Relaxed structures: P63/m Nb3S4(10-10) on Pnma CaSnO3(001)

3 cells of Nb3S4(10-10) on 2 of CaSnO3(001), with [1-21-3] along [110]; the film is strained by −3.1% and −4.9% in the plane and +3.6% along its normal. The learned potential PET-MAD placed the film on the substrate, for up to three pairs of terminations. DFT then relaxed up to 6 Å on each side of the interface, with the rest of the substrate held and the rest of the film rigid, and the same atoms of each slab alone.

The interface (28 Ca, 36 Nb, 84 O, 48 S and 28 Sn atoms), relaxed in r2SCAN+rVV10:
224
Lattice="5.6828 7.8854 0 -5.6828 7.8854 0 0 0 50.4" pbc="T T F"
O 1.857 3.865 7.231
O -3.827 7.962 7.23
O 1.856 7.962 7.23
O 1.857 11.75 7.231
O -0.336 5.914 7.445
O -0.336 13.799 7.445
Ca -2.715 5.916 7.711
Ca 2.968 5.916 7.711
Ca -2.748 9.859 7.98
Ca 2.935 9.859 7.98
O -0.369 1.972 8.241
Sn 0.146 4.022 8.175
Sn -5.537 7.805 8.173
Sn 0.145 7.805 8.173
O -0.369 9.857 8.241
Sn 0.146 11.907 8.175
O -1.683 4.301 9.158
O -1.681 7.527 9.158
O 4.001 7.527 9.158
O -1.683 12.187 9.158
O 1.009 4.285 9.97
O -4.673 7.541 9.969
O 1.01 7.541 9.969
O 1.009 12.17 9.97
O -3.115 9.856 10.252
O 2.567 9.856 10.252
Sn 2.828 3.944 10.844
Sn -2.854 7.883 10.844
Sn 2.829 7.883 10.844
Sn 2.828 11.829 10.844
Ca 0.265 1.972 10.939
Ca -0.347 5.914 10.857
Ca 0.265 9.857 10.939
Ca -0.347 13.8 10.857
O -2.631 5.915 11.418
O 3.052 5.915 11.418
O -1.179 3.503 11.971
O -1.178 8.325 11.97
O 4.504 8.325 11.97
O -1.179 11.388 11.971
O 1.7 3.517 12.538
O -3.983 8.311 12.538
O 1.7 8.311 12.538
O 1.7 11.403 12.538
O 0.218 5.914 13.055
O 0.218 13.799 13.055
Ca -2.535 9.857 13.548
Ca 3.147 9.857 13.548
Sn 0 0 13.625
Sn 0 3.943 13.625
Sn 0 7.885 13.625
Sn 0 11.828 13.625
Ca -3.148 5.914 13.702
Ca 2.535 5.914 13.702
O -0.218 1.971 14.195
O -0.218 9.857 14.195
O -1.7 4.368 14.712
O -1.7 7.46 14.712
O 3.982 7.46 14.712
O -1.7 12.253 14.712
O 1.141 4.368 15.293
O -4.542 7.46 15.293
O 1.141 7.46 15.293
O 1.141 12.253 15.293
O -3.059 9.857 15.81
O 2.624 9.857 15.81
Ca -0.306 5.914 16.303
Ca -0.306 13.799 16.303
Sn -2.841 3.943 16.38
Sn 2.841 3.943 16.38
Sn -2.841 7.885 16.38
Sn 2.841 7.885 16.38
Ca 0.306 1.971 16.457
Ca 0.306 9.857 16.457
O -2.624 5.914 16.95
O 3.059 5.914 16.95
O -1.141 3.517 17.467
O -1.141 8.311 17.467
O 4.542 8.311 17.467
O -1.141 11.403 17.467
O 1.7 3.517 18.048
O -3.983 8.311 18.048
O 1.7 8.311 18.048
O 1.7 11.403 18.048
O 0.218 5.914 18.565
O 0.218 13.799 18.565
Sn 0 0 19.135
Sn 0 3.943 19.135
Sn 0 7.885 19.135
Ca -2.535 9.857 19.058
Ca 3.147 9.857 19.058
Sn 0 11.828 19.135
Ca -3.148 5.914 19.212
Ca 2.535 5.914 19.212
O -0.218 1.971 19.705
O -0.218 9.857 19.705
O -1.7 4.368 20.222
O -1.7 7.46 20.222
O 3.982 7.46 20.222
O -1.7 12.253 20.222
O 1.111 4.352 20.846
O 1.175 7.441 20.766
O -4.543 7.467 20.819
O 1.167 12.26 20.797
O -3.088 9.865 21.28
O 2.654 9.871 21.38
Ca -0.271 5.961 21.845
Ca -0.295 13.79 21.803
Sn -2.821 3.996 21.9
Sn -2.818 7.903 21.914
Sn 2.831 7.867 21.87
Ca 0.339 9.907 21.91
Sn -2.849 11.787 21.885
Ca 0.31 1.923 21.953
O 3.06 5.898 22.398
O -2.575 5.923 22.556
O -0.973 8.232 22.72
O -1.07 11.494 22.835
O -1.118 3.523 23.04
O 4.478 8.314 23.036
O -3.921 8.403 23.535
O 1.688 8.244 23.589
O 1.723 11.444 23.572
O 1.812 3.556 23.7
O 0.233 13.84 24.074
O 0.384 5.957 24.249
Ca 3.118 9.827 24.317
Sn -0.146 7.931 24.523
Ca 2.713 5.798 24.602
Sn -0.09 11.812 24.555
Sn 0.01 0.025 24.735
Sn 0.037 3.97 24.732
Ca -3.181 5.909 24.901
Ca -2.651 9.751 25.101
O -0.284 9.859 25.162
O -1.828 7.59 25.468
O -1.702 12.199 25.803
O 3.976 6.985 26.054
O 0.982 12.257 26.188
O 2.295 9.334 26.288
Nb 1.424 10.673 27.449
Nb -0.706 13.314 27.353
Nb 3.245 8.053 27.594
S -4.421 6.779 27.817
S -0.548 1.579 27.985
S -2.391 4.227 27.968
S -0.507 11.365 28.855
S 3.213 6.031 28.967
S 1.338 8.721 29.034
Nb 5.237 7.461 29.441
Nb 3.307 10.213 29.514
Nb 1.441 12.818 29.499
S -0.601 3.48 30.963
S -2.499 6.111 30.958
S -4.406 8.72 30.953
S 3.757 8.457 31.301
S 1.85 11.117 31.325
S -0.045 13.726 31.306
S 2.695 3.74 31.489
S 0.802 6.381 31.498
S -1.099 9.012 31.485
Nb 3.167 6.072 31.724
Nb 1.269 8.72 31.718
Nb -0.62 11.342 31.72
Nb 0.858 2.527 32.679
Nb -1.037 5.164 32.684
Nb -2.935 7.792 32.681
Nb 3.785 10.45 32.892
Nb 1.876 13.096 32.887
Nb -0.02 15.723 32.897
Nb 1.448 6.889 33.874
Nb -0.446 9.517 33.874
Nb -2.34 12.146 33.874
S 3.83 6.593 34.064
S 1.935 9.221 34.064
S 0.041 11.85 34.064
S 0.861 4.51 34.28
S -1.034 7.139 34.28
S -2.928 9.767 34.28
S -0.447 1.625 34.601
S -2.341 4.253 34.601
S -4.235 6.882 34.601
Nb 1.278 2.82 36.148
Nb -0.617 5.449 36.148
Nb -2.511 8.077 36.148
S 1.386 6.873 36.555
S -0.509 9.501 36.555
S -2.403 12.13 36.555
S -0.559 3.505 37.62
S -2.453 6.133 37.62
S -4.347 8.762 37.62
Nb 1.444 4.932 38.029
Nb -0.45 7.56 38.029
Nb -2.344 10.189 38.029
S 3.116 6.074 39.654
S 1.222 8.702 39.654
S -0.672 11.331 39.654
S 1.8 3.2 39.883
S -0.094 5.829 39.883
S -1.989 8.457 39.883
S 4.476 8.955 39.988
S 2.581 11.584 39.988
S 0.687 14.212 39.988
Nb -0.692 3.431 40.206
Nb -2.586 6.06 40.206
Nb -4.48 8.688 40.206
Nb 2.685 7.759 41.377
Nb 0.791 10.387 41.377
Nb -1.103 13.016 41.377
Nb 1.768 5.142 41.507
Nb -0.127 7.77 41.507
Nb -2.021 10.399 41.507
Nb -0.589 1.546 42.265
Nb -2.484 4.174 42.265
Nb -4.378 6.803 42.265
S -0.129 3.867 42.659
S -2.023 6.496 42.659
S -3.917 9.124 42.659
S 4.626 7.12 43.018
S 2.732 9.748 43.018
S 0.838 12.377 43.018
S 1.332 6.825 43.192
S -0.562 9.453 43.192
S -2.456 12.082 43.192

The strained slab of P63/m Nb3S4(10-10) alone (36 Nb and 48 S atoms), relaxed in r2SCAN+rVV10:
84
Lattice="5.6828 7.8854 0 -5.6828 7.8854 0 0 0 28.8" pbc="T T F"
Nb 3.243 8.099 6.637
Nb 1.349 10.727 6.637
Nb -0.545 13.356 6.637
S -0.514 1.592 6.825
S -2.408 4.22 6.825
S -4.302 6.849 6.825
S 3.198 6.072 7.966
S 1.304 8.701 7.966
S -0.59 11.329 7.966
Nb 5.243 7.534 8.334
Nb 3.349 10.162 8.334
Nb 1.454 12.791 8.334
S -0.62 3.456 9.93
S -2.514 6.084 9.93
S -4.409 8.713 9.93
S 3.741 8.459 10.27
S 1.846 11.087 10.27
S -0.048 13.716 10.27
S 2.683 3.738 10.464
S 0.789 6.366 10.464
S -1.105 8.995 10.464
Nb 3.156 6.069 10.711
Nb 1.262 8.697 10.711
Nb -0.633 11.326 10.711
Nb 0.842 2.511 11.645
Nb -1.052 5.14 11.645
Nb -2.947 7.768 11.645
Nb 3.756 10.437 11.867
Nb 1.862 13.065 11.867
Nb -0.032 15.693 11.867
Nb 1.436 6.869 12.85
Nb -0.459 9.498 12.85
Nb -2.353 12.126 12.85
S 3.817 6.573 13.04
S 1.923 9.202 13.04
S 0.029 11.83 13.04
S 0.848 4.491 13.256
S -1.046 7.119 13.256
S -2.94 9.748 13.256
S -0.459 1.606 13.577
S -2.353 4.234 13.577
S -4.248 6.862 13.577
Nb 1.265 2.801 15.124
Nb -0.629 5.43 15.124
Nb -2.523 8.058 15.124
S 1.373 6.854 15.531
S -0.521 9.482 15.531
S -2.415 12.111 15.531
S -0.571 3.486 16.596
S -2.466 6.114 16.596
S -4.36 8.743 16.596
Nb 1.432 4.912 17.006
Nb -0.463 7.541 17.006
Nb -2.357 10.169 17.006
S 3.104 6.054 18.63
S 1.21 8.683 18.63
S -0.685 11.311 18.63
S 1.787 3.181 18.859
S -0.107 5.809 18.859
S -2.001 8.438 18.859
S 4.463 8.936 18.964
S 2.569 11.564 18.964
S 0.674 14.193 18.964
Nb -0.704 3.412 19.182
Nb -2.599 6.04 19.182
Nb -4.493 8.669 19.182
Nb 2.673 7.739 20.353
Nb 0.778 10.368 20.353
Nb -1.116 12.996 20.353
Nb 1.755 5.123 20.483
Nb -0.139 7.751 20.483
Nb -2.033 10.38 20.483
Nb -0.602 1.526 21.241
Nb -2.496 4.155 21.241
Nb -4.39 6.783 21.241
S -0.141 3.848 21.635
S -2.036 6.476 21.635
S -3.93 9.105 21.635
S 4.614 7.101 21.994
S 2.719 9.729 21.994
S 0.825 12.357 21.994
S 1.32 6.806 22.168
S -0.575 9.434 22.168
S -2.469 12.062 22.168
